Relaxed point defects in Y3TaO7 (C2221)

Each is one defect in a periodic cell, named by the atoms that it adds and removes. Nearby atoms may have rearranged, and its site needn't be the most stable one. Unless it was free, the lattice is the bulk crystal's, which may come from another functional.

One interstitial H atom (HO42Ta6Y18, charge +1), loosely relaxed in r2SCAN:
67
Lattice="5.2458 -3.7526 7.4313 -5.2458 -3.7526 7.4313 0 -7.5052 -7.4313" pbc="T T T"
Ta 0.015 -7.444 -5.575
Y -2.383 -9.293 -3.679
O -0.68 -7.489 -3.719
O 1.293 -8.924 -2.166
O 1.278 -5.96 -2.012
Ta 0.003 -7.5 -1.845
O -1.308 -5.949 -1.669
Y -0.06 -3.973 -1.749
O -1.429 -8.731 -1.506
O -1.438 -11.214 -0.052
Y 2.421 -9.31 -0.081
O -4.503 -11.214 0.009
O 0.76 -7.523 0.001
O 1.367 -3.705 0.038
Y -2.82 -9.486 0.051
Y 2.392 -5.702 0.091
O -1.457 -3.822 0.099
O 3.908 -9.858 1.53
O -1.428 -6.32 1.5
O -1.301 -9.094 1.696
O -1.243 -1.494 1.65
Y -0.032 -11.035 1.783
Ta 0.004 -7.539 1.85
Y 0.065 -3.444 1.883
O 1.288 -9.083 2.014
O 1.347 -1.451 2.069
O -3.969 -9.719 2.194
O 1.309 -6.139 2.174
O 1.504 -11.318 3.595
Y 2.807 -9.527 3.646
O -1.332 -11.264 3.691
O -0.669 -7.532 3.722
Y -2.361 -5.735 3.678
Y 2.84 -5.539 3.747
O -1.27 -3.75 3.713
O 1.519 -3.772 3.703
Y -2.409 -9.262 3.829
O 3.922 -7.549 3.76
O -3.719 -7.478 3.866
O 1.316 -13.484 5.335
Y 0.161 -11.54 5.324
O 1.256 -9.033 5.25
O -3.787 -5.035 5.266
O 1.359 -6.037 5.388
Ta 0.02 -7.554 5.583
Y 0.084 -4.036 5.551
O -1.273 -13.519 5.749
O -1.212 -5.958 5.76
O -1.412 -8.768 5.939
O 4.025 -5.251 5.886
O -1.51 -11.237 7.277
O 1.127 -11.275 7.435
H -0.535 -11.123 7.422
Y 2.401 -9.312 7.389
O 0.751 -7.57 7.433
Y -2.738 -5.477 7.362
O 1.394 -3.798 7.413
Y 2.477 -5.81 7.501
O -1.266 -6.127 8.979
O -1.264 -9.094 9.101
Ta 0.027 -7.55 9.296
O 1.313 -9.107 9.531
Y 0.207 -11.151 9.579
O 1.436 -6.272 9.61
Y -2.414 -5.773 11.105
O -0.697 -7.547 11.151
Ta 0.03 -7.548 13.005

One interstitial H atom (HO42Ta6Y18, charge -1), loosely relaxed in r2SCAN:
67
Lattice="5.2458 -3.7526 7.4313 -5.2458 -3.7526 7.4313 0 -7.5052 -7.4313" pbc="T T T"
Ta -0.007 -7.527 -5.494
Y -2.431 -9.266 -3.68
O -0.696 -7.535 -3.65
O 1.317 -8.867 -2.127
O 1.234 -5.998 -2.031
Y 0.012 -4.018 -1.885
O -1.272 -9.133 -1.652
Ta -0.097 -7.551 -1.664
O -1.327 -5.955 -1.743
O -1.483 -3.739 -0.073
O -4.566 -11.257 0.023
O 1.337 -11.244 0.011
Y 2.487 -9.265 -0.042
H -1.153 -7.502 0.007
O 1.016 -7.511 0.004
Y 2.488 -5.756 0.048
O 1.337 -3.779 -0.002
O -1.486 -11.28 0.077
Y -2.794 -9.515 0.057
O 3.879 -9.93 1.585
O -1.33 -9.059 1.742
Ta -0.097 -7.466 1.671
O -1.271 -5.88 1.662
O -1.305 -1.564 1.675
Y 0.011 -10.994 1.887
Y -0.052 -3.653 1.852
O 1.232 -9.019 2.04
O 1.314 -6.148 2.13
O 1.274 -1.549 2.055
O -3.915 -9.901 2.171
Y 2.777 -9.488 3.633
O -1.354 -11.275 3.729
O 1.465 -11.257 3.717
O -3.781 -7.514 3.72
O -0.694 -7.485 3.655
O 3.892 -7.492 3.706
Y -2.433 -5.754 3.687
Y 2.759 -5.507 3.741
O -1.391 -3.757 3.722
O 1.43 -3.756 3.717
Y -2.471 -9.28 3.802
O 1.337 -8.862 5.262
O -3.934 -5.143 5.285
O 1.289 -13.473 5.4
O 1.27 -5.959 5.383
Ta -0.007 -7.494 5.499
Y 0.013 -11.503 5.576
Y -0.055 -3.871 5.589
O -1.285 -13.457 5.748
O -1.362 -8.848 5.85
O -1.309 -5.954 5.764
O 3.843 -5.054 5.894
O -1.377 -11.264 7.434
O 1.384 -11.262 7.433
Y 2.458 -9.258 7.377
O 0.68 -7.515 7.414
Y -2.841 -5.515 7.399
Y 2.405 -5.755 7.472
O -1.398 -6.21 8.976
O -1.285 -9.067 9.117
Y 0.014 -11.019 9.293
Ta -0.011 -7.498 9.274
O 1.289 -9.056 9.467
O 1.319 -6.134 9.588
Y -2.487 -5.759 11.125
O -0.7 -7.513 11.15
Ta -0.011 -7.523 13.025

One interstitial H atom (HO42Ta6Y18, atomic moments summing to 0.7 μB), loosely relaxed in r2SCAN:
67
Lattice="5.2458 -3.7526 7.4313 -5.2458 -3.7526 7.4313 0 -7.5052 -7.4313" pbc="T T T"
Ta -0.006 -7.514 -5.55
Y -2.445 -9.264 -3.678
O -0.705 -7.516 -3.691
O 1.359 -8.845 -2.18
O 1.262 -5.989 -2.054
Y 0.014 -4.006 -1.863
Ta -0.016 -7.544 -1.814
O -1.307 -5.989 -1.679
O -1.269 -9.041 -1.6
Y 2.469 -9.257 -0.053
O -1.48 -3.735 -0.053
O -4.552 -11.26 0.009
O 1.338 -11.236 -0.002
H -1.401 -7.51 0.011
O 0.843 -7.509 0.002
O 1.339 -3.782 0.008
O -1.48 -11.283 0.058
Y -2.82 -9.54 0.053
Y 2.469 -5.762 0.06
O 3.881 -9.92 1.562
O -1.27 -5.977 1.605
O -1.307 -9.032 1.686
O -1.305 -1.552 1.678
Ta -0.016 -7.475 1.819
Y 0.013 -11.015 1.869
Y -0.037 -3.584 1.854
O 1.271 -1.551 2.043
O 1.261 -9.03 2.059
O -3.911 -9.902 2.169
O 1.358 -6.175 2.185
O -1.347 -11.263 3.71
O 1.467 -11.257 3.723
Y 2.792 -9.502 3.653
O -3.779 -7.512 3.713
O -0.706 -7.502 3.696
O 3.899 -7.507 3.729
Y -2.443 -5.754 3.684
O -1.38 -3.755 3.719
O 1.444 -3.756 3.718
Y -2.455 -9.269 3.783
Y 2.793 -5.501 3.781
O 1.338 -8.865 5.266
O -3.934 -5.142 5.275
O 1.293 -13.475 5.394
O 1.271 -5.962 5.393
Y 0.009 -11.495 5.568
Ta -0.006 -7.504 5.554
Y -0.039 -3.932 5.583
O -1.285 -13.456 5.746
O -1.306 -5.963 5.76
O -1.362 -8.855 5.874
O 3.855 -5.057 5.903
O -1.42 -11.262 7.434
O 1.378 -11.262 7.435
Y 2.426 -9.232 7.383
O 0.694 -7.513 7.428
Y -2.83 -5.519 7.386
Y 2.414 -5.746 7.482
O -1.388 -6.208 8.965
O -1.285 -9.067 9.121
Y 0.008 -11.029 9.301
Ta -0.01 -7.504 9.286
O 1.293 -9.051 9.475
O 1.314 -6.127 9.594
O -0.705 -7.51 11.15
Y -2.452 -5.766 11.085
Ta -0.01 -7.516 13.013
